Relaxed crystal structures

YGaTeO6 (P-31c), relaxed in HSE06:
{"group": "P-31c", "cell": {"a": 5.093, "c": 9.781}, "sites": [["Y", "2b", 0, 0, 0], ["Ga", "2c", "1/3", "2/3", 0.25], ["Te", "2d", "2/3", "1/3", 0.25], ["O", "12i", 0.0099, 0.3669, 0.6409]]}

Y7Ru2Te2 (Imm2), relaxed in HSE06:
{"group": "Imm2", "cell": {"a": 3.96, "b": 15.918, "c": 9.349}, "sites": [["Y", "2a", 0, 0, 0], ["Y", "4d", 0, 0.1341, 0.4138], ["Y", "4d", 0, 0.3162, 0.6231], ["Y", "4d", 0, 0.3495, 0.2581], ["Ru", "4d", 0, 0.2391, 0.9342], ["Te", "2a", 0, 0, 0.6626], ["Te", "2b", 0, 0.5, 0.7605]]}

Y5AuTe4 (I4/m), relaxed in HSE06:
{"group": "I4/m", "cell": {"a": 9.683, "c": 6.125}, "sites": [["Y", "2a", 0, 0, 0], ["Y", "8h", 0.2234, 0.4036, 0], ["Au", "2b", 0, 0, 0.5], ["Te", "8h", 0.0898, 0.6928, 0]]}

PbY2Te4 (P2/m), relaxed in HSE06:
{"group": "P2/m", "cell": {"a": 7.549, "b": 4.408, "c": 7.915, "beta": 107.44}, "sites": [["Pb", "1a", 0, 0, 0], ["Y", "1f", 0, 0.5, 0.5], ["Y", "1g", 0.5, 0, 0.5], ["Te", "2m", 0.2429, 0, 0.7298], ["Te", "2n", 0.2619, 0.5, 0.2616]]}

PbY2Te4 (Pnma), relaxed in HSE06:
{"group": "Pnma", "cell": {"a": 14.551, "b": 4.4, "c": 14.956}, "sites": [["Pb", "4c", 0.3735, 0.25, 0.4253], ["Y", "4c", 0.1561, 0.25, 0.201], ["Y", "4c", 0.1048, 0.25, 0.5782], ["Te", "4c", 0.0359, 0.25, 0.3786], ["Te", "4c", 0.2111, 0.25, 0.7567], ["Te", "4c", 0.2585, 0.25, 0.0219], ["Te", "4c", 0.4657, 0.25, 0.6145]]}

Y2O2Te (C2/c), relaxed in HSE06:
{"group": "C2/c", "cell": {"a": 13.129, "b": 3.956, "c": 7.787, "beta": 107.08}, "sites": [["Y", "8f", 0.3351, 0.0022, 0.4171], ["O", "8f", 0.2515, 0.5038, 0.3758], ["Te", "4e", 0, 0.0811, 0.25]]}

Y2AgTe (Cmcm), relaxed in HSE06:
{"group": "Cmcm", "cell": {"a": 4.188, "b": 23.965, "c": 4.344}, "sites": [["Y", "4c", 0, 0.065, 0.25], ["Y", "4c", 0, 0.3282, 0.25], ["Ag", "4c", 0, 0.4587, 0.25], ["Te", "4c", 0, 0.1957, 0.25]]}

Y2AgTe (R-3m), relaxed in HSE06:
{"group": "R-3m", "cell": {"a": 4.119, "c": 22.97}, "sites": [["Ag", "3a", 0, 0, 0], ["Te", "3b", 0, 0, 0.5], ["Y", "6c", 0, 0, 0.2529]]}
